Relaxed structures from a DFT study of interstitial H in amorphous In-Ga oxide (In:Ga = 1:2)

They can include metastable forms and reference structures, such as a clean host or a free molecule. Learned potentials proposed many of the starting structures, and made any amorphous part.

A periodic cell (Ga48HIn24O108, charge +1), relaxed in HSE06:
181
Lattice="13.0356 0 0 0 13.0356 0 0 0 13.0356" pbc="T T T"
O 1.111 1.932 0.035
Ga 10.901 0.408 0.086
O 12.034 4.485 0.147
O 1.149 6.449 0.123
O 3.882 2.776 0.151
O 6.418 4.668 0.311
O 4.227 10.979 0.274
O 6.177 8.885 0.402
O 11.276 2.123 0.542
O 8.761 8.34 0.662
Ga 9.985 9.825 0.691
O 3.806 5.644 0.799
Ga 12.91 2.968 0.887
In 2.816 1.088 0.992
O 3.345 8.521 0.992
Ga 4.77 4.101 1.062
In 5.674 12.198 1.234
In 10.175 6.891 1.293
In 2.339 10.43 1.265
O 7.157 2.313 1.412
Ga 7.873 4.093 1.386
O 0.488 9.363 1.386
H 12.022 5.249 1.674
O 10.98 12.553 1.697
Ga 1.136 5.836 1.828
O 1.535 12.483 1.787
O 8.937 10.695 1.905
O 1.025 4.004 1.951
O 10.956 8.71 1.956
O 9.09 5.339 2.064
In 7.371 9.265 2.113
O 12.249 6.04 2.231
In 4.182 7.112 2.244
O 4.348 0.336 2.261
O 7.598 12.981 2.452
Ga 9.345 12.348 2.614
O 4.755 3.742 2.848
O 6.076 10.822 2.759
In 12.793 12.82 2.812
O 12.532 1.903 2.914
Ga 12.469 9.188 2.899
O 2.31 1.799 3.047
O 5.938 6.173 3.027
Ga 7.661 1.786 3.141
O 2.332 6.403 3.067
O 2.968 10.663 3.268
O 7.548 3.817 3.386
O 9.524 1.563 3.522
Ga 1.017 3.041 3.547
O 5.036 8.459 3.558
In 2.814 12.692 3.598
O 12.544 10.889 3.659
Ga 4.604 10.161 3.772
O 7.856 8.312 3.885
Ga 11.121 2.556 4.049
Ga 8.835 5.182 3.969
Ga 5.923 4.634 4.11
O 10.046 6.674 4.156
In 3.928 2.465 4.278
O 12.9 8.013 4.282
In 12.035 6.075 4.449
In 6.847 12.075 4.381
O 12.619 3.914 4.469
Ga 6.297 7.388 4.462
O 9.308 12.156 4.457
O 6.774 1.084 4.652
Ga 2.68 5.639 4.727
O 2.267 3.812 4.838
O 10.043 3.978 4.76
O 0.97 12.814 4.766
Ga 9.371 8.193 4.949
O 7.362 5.827 5.174
O 4.33 6.109 5.24
O 3.53 0.663 5.28
Ga 0.349 11.146 5.29
O 5.101 11.092 5.256
Ga 9.38 0.758 5.424
O 5.379 3.413 5.434
O 10.471 9.593 5.387
O 11.168 1.333 5.518
O 1.142 6.131 5.639
O 7.578 10.549 5.615
O 1.513 9.835 5.78
Ga 0.98 8.011 5.911
Ga 9.316 10.958 6.046
O 5.944 8.144 6.194
Ga 1.948 0.723 6.319
O 8.562 2.183 6.342
In 0.471 4.221 6.413
O 11.681 5.586 6.437
O 0.661 2.025 6.54
In 6.491 2.106 6.575
Ga 9.73 3.55 6.571
Ga 6.048 9.999 6.574
O 2.852 8.029 6.693
O 9.095 7.568 6.756
O 12.318 11.262 6.775
Ga 4.477 7.12 6.901
O 9.245 12.611 6.918
Ga 12.035 1.513 7.132
Ga 7.445 6.132 7.091
Ga 11.453 9.674 7.215
Ga 2.725 9.852 7.238
O 12.639 8.232 7.295
O 2.068 12.095 7.264
O 8.917 4.981 7.363
Ga 10.324 6.273 7.38
O 6.179 0.25 7.487
O 5.665 5.744 7.542
O 3.181 1.467 7.651
O 11.185 3.106 7.654
O 4.452 10.514 7.67
O 9.736 10.075 7.785
In 4.183 12.669 7.758
O 7.046 10.084 8.21
O 0.711 4.305 8.409
Ga 8.466 8.832 8.402
O 6.425 3.198 8.47
In 7.988 12.711 8.525
O 12.137 0.495 8.637
In 0.367 11.722 8.584
O 3.328 4.364 8.66
O 7.58 7.166 8.714
Ga 5.164 4.517 8.846
O 4.603 7.887 8.779
O 1.946 9.637 8.927
Ga 2.923 2.572 9.003
O 10.818 6.101 9.134
O 8.792 1.548 9.224
O 12.105 10.111 9.237
In 0.259 8.327 9.347
In 11.877 4.258 9.365
O 1.9 7.063 9.51
Ga 1.762 5.234 9.675
In 5.564 10.54 9.686
Ga 7.728 2.921 9.791
Ga 6.046 7.294 9.787
O 4.291 12.331 9.839
Ga 3.195 8.384 9.9
In 10.613 0.928 10.041
O 9.41 8.58 10.023
O 9.531 12.101 10.145
O 6.878 12.177 10.217
O 1.441 12.324 10.191
O 4.281 2.46 10.328
O 1.674 2.5 10.396
O 5.631 5.539 10.371
O 8.288 4.542 10.496
In 10.445 10.278 10.533
O 0.059 5.35 10.632
In 9.428 6.53 10.591
O 10.995 2.948 10.725
O 6.367 8.88 10.724
O 3.859 9.988 10.878
In 5.226 0.72 11.074
Ga 2.839 11.574 11.222
In 0.841 0.833 11.338
O 6.848 2.182 11.273
O 2.708 4.887 11.293
O 12.912 8.146 11.425
O 11.891 0.188 11.593
Ga 3.048 3.118 11.596
Ga 6.942 5.14 11.641
O 3.815 7.634 11.556
Ga 8.128 12.089 11.605
O 7.711 6.833 11.708
O 3.184 0.242 12.087
Ga 12.604 6.306 12.077
O 8.578 10.365 12.119
Ga 7.551 8.675 12.176
O 10.742 6.54 12.317
O 1.531 10.629 12.326
Ga 2.887 6.342 12.41
O 9.141 0.449 12.489
Ga 10.626 3.487 12.46
O 11.306 10.237 12.482
Ga 0.042 9.567 12.614
O 6.597 13.01 12.637
Ga 4.459 9.172 12.656
Ga 7.765 1.719 12.814
O 8.881 3.412 12.946

A periodic cell (Ga48HIn24O108, charge +1), relaxed in r2SCAN:
181
Lattice="13.0356 0 0 0 13.0356 0 0 0 13.0356" pbc="T T T"
Ga 10.801 0.529 0.091
O 3.828 2.769 0.118
O 1.168 6.486 0.14
O 0.917 1.819 0.159
O 6.485 4.532 0.296
O 4.259 10.932 0.316
O 11.024 2.302 0.516
O 6.181 8.785 0.456
O 3.922 5.649 0.72
Ga 9.945 9.8 0.736
O 8.787 8.255 0.758
Ga 12.787 3.043 0.877
O 3.314 8.441 0.888
In 2.73 1.1 1.024
Ga 4.801 4.082 1.002
O 7.979 2.418 1.25
Ga 8.115 4.258 1.218
In 2.355 10.379 1.278
In 5.62 12.196 1.326
O 0.498 9.316 1.444
In 10.367 6.947 1.694
O 10.916 12.623 1.667
O 8.811 10.743 1.83
O 1.531 12.432 1.827
O 0.969 4.043 1.896
Ga 0.968 5.902 1.865
O 9.094 5.422 2.214
In 4.188 7.092 2.207
O 10.891 8.895 2.157
In 7.33 9.215 2.18
O 7.55 0.075 2.34
O 4.29 0.374 2.324
O 12.27 6.229 2.389
Ga 9.264 12.375 2.554
O 4.854 3.578 2.744
O 12.48 1.956 2.821
O 6.101 10.863 2.85
In 12.761 12.878 2.779
O 5.897 6.098 3.038
O 2.345 6.375 3.017
Ga 12.495 9.242 2.98
O 2.248 1.79 3.065
Ga 7.769 1.862 3.097
O 2.99 10.596 3.28
O 7.581 3.758 3.397
Ga 1.022 3.099 3.494
O 5.137 8.465 3.458
O 9.572 1.546 3.578
In 2.784 12.632 3.636
O 12.525 10.975 3.673
Ga 4.627 10.13 3.826
O 7.821 8.258 3.943
Ga 5.97 4.519 4.02
Ga 11.158 2.581 4.067
Ga 8.839 5.164 4.055
In 3.95 2.394 4.211
O 10.084 6.687 4.234
O 12.943 8.142 4.4
O 9.19 12.15 4.405
O 12.656 3.881 4.496
In 12.139 6.142 4.48
Ga 6.219 7.304 4.506
In 6.824 12.122 4.458
O 6.723 1.139 4.567
Ga 2.733 5.682 4.697
O 2.32 3.848 4.794
O 10.059 3.965 4.81
O 0.977 12.847 4.816
Ga 9.351 8.211 4.961
O 7.354 5.79 5.189
O 3.567 0.629 5.302
O 4.344 6.265 5.251
O 5.058 11.068 5.322
Ga 0.335 11.174 5.301
Ga 9.431 0.746 5.412
O 5.327 3.435 5.405
O 10.487 9.598 5.357
O 11.236 1.285 5.495
O 1.206 6.166 5.65
O 7.566 10.553 5.665
O 1.55 9.903 5.787
Ga 1.051 8.063 5.956
Ga 9.338 10.948 6.006
O 5.974 8.145 6.247
Ga 1.979 0.717 6.334
O 8.558 2.142 6.35
In 0.589 4.209 6.386
O 11.758 5.563 6.448
In 6.467 2.08 6.507
O 0.71 2.03 6.57
Ga 9.714 3.517 6.6
Ga 6.043 10.002 6.628
O 2.885 8.113 6.747
O 9.067 7.579 6.776
O 12.321 11.253 6.797
O 9.326 12.591 6.893
Ga 4.486 7.151 6.982
Ga 12.077 1.494 7.118
Ga 7.41 6.12 7.092
Ga 11.469 9.652 7.229
O 8.922 4.996 7.337
Ga 10.354 6.28 7.283
O 12.654 8.204 7.296
Ga 2.733 9.956 7.263
O 2.136 12.077 7.3
O 6.226 0.156 7.383
O 5.648 5.699 7.547
O 3.189 1.487 7.677
O 11.175 3.057 7.654
O 9.743 10.074 7.752
O 4.495 10.514 7.76
In 4.223 12.688 7.771
O 7.099 10.179 8.268
O 6.345 3.075 8.418
O 0.779 4.219 8.411
Ga 8.468 8.853 8.369
In 7.979 12.519 8.463
O 12.199 0.468 8.622
O 3.316 4.398 8.641
In 0.402 11.648 8.601
O 7.526 7.168 8.746
O 4.672 7.899 8.826
Ga 5.164 4.465 8.863
O 1.913 9.686 8.942
Ga 2.815 2.623 8.985
O 10.793 6.109 9.064
O 8.738 1.377 9.209
O 12.117 10.033 9.226
In 11.9 4.282 9.295
O 1.986 7.101 9.4
In 0.237 8.215 9.367
Ga 1.794 5.295 9.62
Ga 7.694 2.784 9.677
In 5.578 10.559 9.768
In 10.624 0.871 9.95
Ga 3.21 8.435 9.868
O 4.307 12.368 9.867
Ga 5.999 7.24 9.981
O 9.409 8.521 9.966
O 9.64 11.952 10.066
O 8.211 4.476 10.184
In 9.109 6.435 10.169
O 1.406 12.328 10.216
O 4.24 2.553 10.305
O 6.923 12.175 10.316
O 5.631 5.421 10.418
O 0.02 5.635 10.408
O 1.632 2.528 10.453
O 10.937 2.932 10.572
In 10.542 10.111 10.591
O 6.356 8.896 10.831
O 3.83 10.008 10.9
In 5.058 0.816 11.13
Ga 2.78 11.563 11.243
O 6.877 2.334 11.314
O 2.62 4.97 11.298
In 0.801 0.836 11.381
O 3.904 7.609 11.486
O 12.9 8.148 11.456
Ga 8.336 11.927 11.452
O 11.809 0.261 11.618
Ga 3.016 3.223 11.582
Ga 7.058 4.918 11.607
O 7.62 6.759 11.589
O 3.067 0.234 12.113
Ga 12.671 6.259 12.085
O 8.649 10.239 12.109
Ga 10.628 3.584 12.261
Ga 7.59 8.553 12.259
O 9.038 0.346 12.434
Ga 2.904 6.422 12.444
O 1.512 10.615 12.36
H 10.238 5.91 12.571
O 10.825 6.705 12.557
Ga 4.512 9.144 12.631
O 11.317 10.2 12.56
O 6.252 0.205 12.74
O 9.12 4.519 12.655
Ga 0.045 9.529 12.676
Ga 7.575 1.484 12.802
O 12.198 4.453 12.789

A periodic cell (Ga48HIn24O108, charge +1), relaxed in HSE06:
181
Lattice="13.0356 0 0 0 13.0356 0 0 0 13.0356" pbc="T T T"
Ga 10.814 0.538 0.098
O 0.951 1.815 0.144
O 3.813 2.788 0.134
O 6.497 4.516 0.249
O 1.185 6.477 0.158
O 4.206 10.939 0.316
O 6.187 8.857 0.418
O 11.071 2.309 0.512
O 3.969 5.666 0.71
O 8.779 8.253 0.75
Ga 9.957 9.772 0.724
Ga 12.83 3.044 0.847
In 2.737 1.098 1.03
Ga 4.812 4.083 1.013
O 3.326 8.465 0.951
Ga 8.184 4.269 1.086
O 7.981 2.448 1.233
In 2.334 10.383 1.311
In 5.58 12.171 1.316
O 0.481 9.334 1.453
In 10.354 6.93 1.723
O 10.926 12.638 1.673
O 8.83 10.744 1.799
O 1.525 12.443 1.846
O 0.948 4.033 1.915
Ga 0.943 5.889 1.873
In 7.35 9.227 2.147
O 9.043 5.414 2.2
In 4.158 7.079 2.237
O 10.887 8.878 2.157
O 7.576 0.099 2.316
O 4.28 0.359 2.308
O 12.256 6.21 2.414
Ga 9.271 12.368 2.545
O 4.862 3.561 2.747
O 6.12 10.864 2.825
In 12.761 12.869 2.791
O 12.487 1.928 2.866
O 2.329 6.347 3.015
Ga 12.478 9.248 2.99
O 2.255 1.805 3.059
Ga 7.794 1.867 3.1
O 5.863 6.084 3.056
O 3.013 10.63 3.284
O 5.136 8.463 3.444
Ga 0.993 3.078 3.504
O 7.58 3.721 3.482
O 9.586 1.549 3.588
In 2.787 12.656 3.641
O 12.525 10.977 3.687
Ga 4.644 10.131 3.808
O 7.826 8.27 3.911
Ga 5.973 4.5 4.02
Ga 8.825 5.129 4.041
Ga 11.159 2.567 4.093
In 3.902 2.441 4.235
O 10.067 6.675 4.205
O 12.934 8.142 4.402
In 6.851 12.097 4.437
O 9.197 12.142 4.394
O 12.643 3.876 4.512
In 12.12 6.151 4.492
Ga 6.24 7.316 4.477
O 6.819 1.093 4.604
Ga 2.692 5.68 4.707
O 2.29 3.849 4.799
O 10.059 3.962 4.82
O 0.987 12.845 4.825
Ga 9.346 8.199 4.949
O 7.355 5.811 5.174
O 3.55 0.664 5.294
O 4.297 6.252 5.253
O 5.09 11.067 5.295
Ga 0.336 11.183 5.313
Ga 9.4 0.745 5.408
O 5.33 3.41 5.405
O 10.474 9.585 5.365
O 11.208 1.284 5.525
O 7.573 10.536 5.65
O 1.173 6.167 5.653
O 1.54 9.911 5.797
Ga 1.034 8.071 5.962
Ga 9.331 10.938 6.006
O 5.952 8.15 6.21
Ga 1.979 0.716 6.345
O 8.561 2.136 6.386
In 0.553 4.21 6.391
O 11.738 5.591 6.449
In 6.475 2.071 6.504
O 0.707 2.028 6.578
Ga 9.713 3.51 6.604
Ga 6.044 10.002 6.612
O 2.862 8.122 6.736
O 9.064 7.57 6.766
O 12.328 11.253 6.811
Ga 4.463 7.168 6.937
O 9.279 12.58 6.882
Ga 12.075 1.501 7.126
Ga 7.403 6.119 7.062
Ga 11.474 9.659 7.236
O 8.896 4.984 7.328
Ga 10.324 6.261 7.294
O 12.661 8.22 7.315
Ga 2.729 9.96 7.266
O 2.127 12.087 7.319
O 6.208 0.19 7.43
O 5.639 5.733 7.533
O 11.192 3.08 7.642
O 3.183 1.473 7.697
O 4.488 10.539 7.738
O 9.749 10.068 7.751
In 4.216 12.695 7.812
O 7.082 10.131 8.245
O 6.33 3.09 8.422
O 0.772 4.245 8.403
Ga 8.476 8.848 8.358
In 7.976 12.572 8.469
O 12.191 0.469 8.624
O 3.313 4.384 8.649
In 0.4 11.662 8.615
O 7.533 7.152 8.723
Ga 5.154 4.489 8.821
O 4.639 7.936 8.789
O 1.924 9.688 8.948
Ga 2.84 2.612 9.006
O 10.734 6.046 9.073
O 8.744 1.395 9.24
O 12.127 10.042 9.238
In 11.914 4.286 9.294
O 1.993 7.107 9.397
In 0.265 8.242 9.37
Ga 1.79 5.306 9.612
Ga 7.643 2.764 9.716
In 5.591 10.559 9.754
Ga 5.989 7.289 9.875
Ga 3.206 8.449 9.879
O 9.43 8.488 9.938
O 4.345 12.372 9.885
In 10.633 0.87 9.958
O 9.678 11.956 10.078
O 8.11 4.462 10.249
In 9.07 6.401 10.164
O 1.412 12.309 10.24
O 4.231 2.542 10.337
O 6.967 12.128 10.29
O 1.634 2.514 10.449
O 5.567 5.505 10.368
O 0.013 5.664 10.388
O 10.961 2.928 10.549
In 10.535 10.091 10.575
O 6.375 8.881 10.777
O 3.854 10.022 10.899
In 5.062 0.81 11.153
O 6.849 2.205 11.315
O 2.606 4.961 11.296
Ga 2.79 11.555 11.284
In 0.813 0.829 11.377
Ga 8.364 11.919 11.444
O 3.842 7.647 11.518
O 12.951 8.156 11.452
O 11.822 0.292 11.626
Ga 2.999 3.213 11.592
Ga 6.925 5.026 11.574
O 7.646 6.77 11.611
O 3.083 0.236 12.122
Ga 12.706 6.275 12.078
O 8.665 10.22 12.076
Ga 10.71 3.581 12.239
Ga 7.583 8.572 12.233
Ga 2.906 6.398 12.446
O 1.518 10.614 12.386
O 9.051 0.329 12.45
O 11.316 10.171 12.54
O 9.264 4.577 12.635
H 10.316 5.921 12.592
O 10.907 6.71 12.642
O 6.263 0.133 12.743
O 12.286 4.43 12.734
Ga 4.476 9.153 12.66
Ga 0.049 9.531 12.678
Ga 7.568 1.427 12.838

A periodic cell (Ga48HIn24O108, charge +1), relaxed in r2SCAN:
181
Lattice="13.0356 0 0 0 13.0356 0 0 0 13.0356" pbc="T T T"
Ga 10.9 0.421 0.103
O 1.116 6.41 0.116
O 3.917 2.724 0.157
O 6.458 4.649 0.323
O 4.333 10.822 0.384
O 11.451 2.128 0.467
O 6.208 8.734 0.474
Ga 0.002 3.087 0.662
O 3.896 5.643 0.739
O 8.828 8.276 0.679
Ga 10.006 9.79 0.744
O 3.311 8.311 0.796
In 2.841 1.031 0.977
Ga 4.789 4.071 1.029
In 2.383 10.388 1.208
In 5.727 12.176 1.271
O 7.18 2.32 1.423
Ga 7.913 4.091 1.401
In 10.36 6.812 1.387
O 0.533 9.333 1.383
O 1.534 12.465 1.745
O 10.954 12.558 1.698
O 1.037 3.981 1.879
Ga 0.928 5.851 1.864
O 8.929 10.684 1.927
O 10.974 8.742 2.015
O 9.1 5.326 2.095
In 7.401 9.209 2.144
O 4.37 0.291 2.299
O 12.223 6.173 2.325
In 4.211 7.029 2.27
O 7.592 12.986 2.475
Ga 9.333 12.339 2.639
O 4.757 3.759 2.834
O 6.113 10.791 2.807
In 12.787 12.81 2.811
Ga 12.514 9.174 2.913
O 2.308 1.766 2.99
O 12.524 1.837 2.987
O 5.999 6.159 3.038
O 2.305 6.354 3
Ga 7.659 1.799 3.168
O 2.959 10.591 3.225
O 7.549 3.798 3.425
Ga 0.992 3.004 3.479
O 5.016 8.428 3.545
O 9.524 1.549 3.553
In 2.804 12.634 3.592
O 12.543 10.893 3.66
Ga 4.609 10.139 3.767
Ga 8.838 5.175 3.994
O 7.834 8.35 3.967
Ga 11.134 2.558 4.075
Ga 5.927 4.623 4.126
In 3.954 2.419 4.221
O 10.018 6.684 4.187
O 12.616 3.905 4.429
In 12.046 6.119 4.419
O 12.907 8.097 4.366
In 6.808 12.1 4.418
Ga 6.29 7.375 4.487
O 9.296 12.151 4.488
O 6.652 1.122 4.617
Ga 2.676 5.616 4.67
O 2.257 3.781 4.787
O 10.033 3.964 4.797
O 0.982 12.806 4.78
Ga 9.368 8.197 4.984
O 7.359 5.822 5.208
O 4.316 6.14 5.209
O 3.538 0.632 5.262
Ga 0.333 11.143 5.298
O 5.051 11.075 5.269
O 10.473 9.599 5.419
Ga 9.412 0.749 5.46
O 5.325 3.438 5.453
O 11.185 1.329 5.568
O 1.165 6.14 5.616
O 7.557 10.603 5.687
O 1.536 9.86 5.778
Ga 1.005 8.018 5.925
Ga 9.321 10.963 6.074
O 5.947 8.153 6.215
Ga 1.954 0.738 6.3
O 8.53 2.163 6.343
In 0.484 4.207 6.334
O 11.682 5.594 6.414
O 0.67 2.021 6.597
In 6.45 2.107 6.566
Ga 9.699 3.536 6.595
Ga 6.033 10.005 6.605
O 2.856 8.046 6.73
O 9.068 7.566 6.797
O 12.323 11.269 6.806
Ga 4.477 7.13 6.909
O 9.316 12.611 6.969
Ga 7.446 6.161 7.118
Ga 12.044 1.506 7.192
Ga 11.451 9.67 7.238
Ga 2.731 9.887 7.227
O 12.646 8.231 7.308
O 2.094 12.121 7.273
O 6.196 0.198 7.417
O 8.905 4.977 7.409
Ga 10.331 6.265 7.373
O 5.654 5.734 7.511
O 3.25 1.539 7.583
O 11.158 3.092 7.683
O 4.459 10.509 7.69
In 4.189 12.687 7.712
O 9.732 10.067 7.823
O 0.704 4.404 8.319
O 7.059 10.134 8.264
Ga 8.454 8.832 8.438
O 6.355 3.159 8.492
In 7.944 12.608 8.506
In 0.425 11.658 8.608
O 12.196 0.529 8.748
O 3.327 4.409 8.717
Ga 5.174 4.55 8.837
O 7.533 7.186 8.764
O 4.657 7.923 8.791
O 1.904 9.705 8.911
Ga 2.929 2.581 8.975
O 10.827 6.125 9.138
O 8.707 1.514 9.199
In 11.907 4.275 9.335
O 12.093 10.102 9.266
In 0.239 8.302 9.356
Ga 1.795 5.291 9.548
O 1.948 7.109 9.458
In 5.525 10.569 9.704
Ga 7.685 2.9 9.79
O 4.249 12.358 9.797
Ga 6.032 7.313 9.924
Ga 3.211 8.43 9.864
In 10.501 0.886 10.022
O 9.36 8.582 10.083
O 9.459 12.053 10.129
O 1.544 2.587 10.213
O 1.435 12.428 10.204
O 6.823 12.215 10.257
O 4.144 2.42 10.4
O 5.603 5.504 10.388
O 8.292 4.511 10.502
O 0.111 5.455 10.544
In 9.398 6.512 10.589
In 10.437 10.268 10.574
O 11.083 2.872 10.678
O 6.283 8.947 10.866
O 3.805 10.014 10.887
In 0.523 1.002 11.031
In 5.226 0.714 11.098
Ga 2.806 11.636 11.193
O 6.808 2.224 11.306
O 2.49 4.834 11.443
O 3.918 7.58 11.44
O 12.925 8.158 11.438
O 11.797 0.093 11.568
Ga 6.924 5.091 11.644
O 7.61 6.838 11.623
Ga 8.104 12.082 11.631
Ga 2.861 2.941 11.678
H 1.575 4.877 11.781
Ga 12.558 6.319 12.045
O 3.397 0.129 12.172
Ga 7.6 8.648 12.234
O 8.57 10.366 12.163
O 10.71 6.555 12.308
O 1.533 10.635 12.301
O 9.167 0.493 12.437
Ga 10.661 3.47 12.397
O 11.308 10.242 12.519
Ga 4.59 9.129 12.574
Ga 0.038 9.586 12.625
Ga 2.901 6.714 12.668
O 6.651 13.012 12.678
Ga 7.767 1.719 12.823
O 1.287 2.069 12.774
O 12.142 4.49 12.874
O 8.946 3.378 12.96

A periodic cell (Ga48HIn24O108, charge +1), relaxed in HSE06:
181
Lattice="13.0356 0 0 0 13.0356 0 0 0 13.0356" pbc="T T T"
Ga 10.904 0.432 0.114
O 1.113 6.401 0.123
O 3.907 2.736 0.162
O 6.461 4.631 0.31
O 6.215 8.793 0.441
O 4.297 10.825 0.402
O 11.458 2.137 0.481
Ga 0.002 3.103 0.634
O 8.826 8.282 0.678
Ga 10.018 9.777 0.722
O 3.898 5.65 0.757
O 3.308 8.307 0.831
In 2.849 1.041 0.98
Ga 4.789 4.077 1.03
In 2.362 10.414 1.229
In 5.711 12.161 1.262
O 7.196 2.304 1.425
Ga 7.92 4.079 1.389
In 10.355 6.813 1.381
O 0.53 9.352 1.381
O 10.966 12.573 1.707
O 1.531 12.485 1.752
O 0.993 3.978 1.888
Ga 0.901 5.843 1.868
O 8.949 10.683 1.899
O 10.986 8.736 1.994
O 9.092 5.332 2.082
In 7.425 9.219 2.117
O 4.365 0.282 2.277
O 12.206 6.177 2.333
In 4.17 7.017 2.309
O 7.601 12.967 2.472
Ga 9.344 12.325 2.637
O 4.765 3.743 2.829
O 6.12 10.776 2.782
In 12.794 12.806 2.821
Ga 12.511 9.179 2.911
O 2.302 1.787 2.979
O 12.512 1.815 3.037
O 2.275 6.337 3.008
O 5.962 6.156 3.05
Ga 7.671 1.779 3.163
O 2.973 10.63 3.227
O 7.556 3.796 3.406
Ga 0.958 2.997 3.482
O 9.521 1.55 3.562
O 4.983 8.423 3.556
In 2.813 12.666 3.59
O 12.562 10.893 3.662
Ga 4.615 10.142 3.752
O 7.831 8.343 3.935
Ga 8.841 5.174 3.982
Ga 11.12 2.548 4.094
Ga 5.942 4.605 4.105
In 3.897 2.478 4.238
O 10.009 6.684 4.184
O 12.595 3.912 4.438
In 12.032 6.135 4.42
O 12.909 8.1 4.362
In 6.837 12.066 4.395
Ga 6.29 7.382 4.468
O 9.306 12.145 4.483
O 6.77 1.074 4.663
Ga 2.634 5.619 4.686
O 2.223 3.787 4.783
O 10.017 3.959 4.8
O 0.999 12.801 4.779
Ga 9.354 8.195 4.979
O 3.522 0.679 5.249
O 7.355 5.826 5.192
O 4.273 6.122 5.221
O 5.081 11.074 5.246
Ga 0.354 11.144 5.298
O 5.35 3.409 5.426
O 10.459 9.593 5.417
Ga 9.365 0.755 5.455
O 11.14 1.338 5.591
O 1.133 6.142 5.628
O 7.565 10.571 5.662
O 1.543 9.861 5.797
Ga 0.993 8.022 5.933
Ga 9.312 10.961 6.073
O 5.928 8.149 6.191
Ga 1.954 0.748 6.304
In 0.428 4.218 6.346
O 8.527 2.17 6.383
O 11.667 5.619 6.408
O 0.656 2.024 6.579
In 6.454 2.101 6.571
Ga 9.7 3.535 6.597
Ga 6.034 9.999 6.588
O 2.842 8.036 6.731
O 9.075 7.567 6.79
O 12.331 11.264 6.794
Ga 4.464 7.122 6.883
O 9.25 12.608 6.954
Ga 7.439 6.152 7.099
Ga 12.037 1.515 7.183
Ga 11.452 9.675 7.219
Ga 2.742 9.865 7.239
O 12.655 8.251 7.323
O 2.081 12.146 7.287
O 8.894 4.978 7.388
Ga 10.313 6.255 7.382
O 6.167 0.238 7.474
O 5.648 5.742 7.511
O 3.238 1.531 7.603
O 11.179 3.118 7.669
O 4.457 10.528 7.673
O 9.741 10.07 7.812
In 4.173 12.692 7.758
O 7.046 10.093 8.236
O 0.707 4.391 8.323
Ga 8.463 8.827 8.416
O 6.361 3.174 8.502
In 7.942 12.672 8.523
In 0.406 11.691 8.594
O 12.173 0.52 8.72
O 3.335 4.402 8.745
O 7.544 7.178 8.735
Ga 5.181 4.562 8.843
O 4.639 7.923 8.775
O 1.941 9.698 8.928
Ga 2.935 2.58 8.991
O 10.803 6.078 9.142
O 8.727 1.527 9.231
In 11.915 4.266 9.347
O 12.11 10.127 9.268
In 0.27 8.348 9.355
Ga 1.792 5.298 9.544
O 1.942 7.112 9.462
In 5.551 10.553 9.693
Ga 7.68 2.904 9.808
O 4.272 12.342 9.82
Ga 6.04 7.324 9.853
Ga 3.22 8.422 9.877
In 10.529 0.89 10.029
O 9.401 8.569 10.039
O 9.486 12.067 10.139
O 1.556 2.55 10.231
O 6.848 12.184 10.245
O 1.435 12.391 10.208
O 4.149 2.405 10.413
O 5.62 5.541 10.379
O 8.278 4.51 10.523
O 0.117 5.443 10.546
In 9.427 6.521 10.606
In 10.438 10.267 10.551
O 11.061 2.883 10.671
O 6.325 8.917 10.809
O 3.846 10.013 10.896
In 5.223 0.702 11.111
In 0.591 0.957 11.089
Ga 2.822 11.616 11.201
O 6.816 2.171 11.303
O 2.487 4.828 11.44
O 12.953 8.162 11.427
O 3.887 7.6 11.469
O 11.819 0.138 11.584
Ga 6.928 5.134 11.647
Ga 8.119 12.07 11.626
Ga 2.87 2.95 11.678
O 7.672 6.839 11.655
H 1.575 4.883 11.77
Ga 12.571 6.33 12.032
O 8.586 10.349 12.13
O 3.379 0.132 12.171
Ga 7.598 8.653 12.213
O 10.736 6.582 12.315
O 1.546 10.629 12.31
Ga 10.66 3.456 12.395
O 9.166 0.47 12.465
O 11.313 10.229 12.493
Ga 4.559 9.135 12.605
Ga 0.045 9.587 12.618
Ga 2.896 6.725 12.701
O 6.644 12.975 12.673
Ga 7.77 1.7 12.826
O 1.295 2.072 12.788
O 12.132 4.491 12.853
O 8.951 3.355 12.964
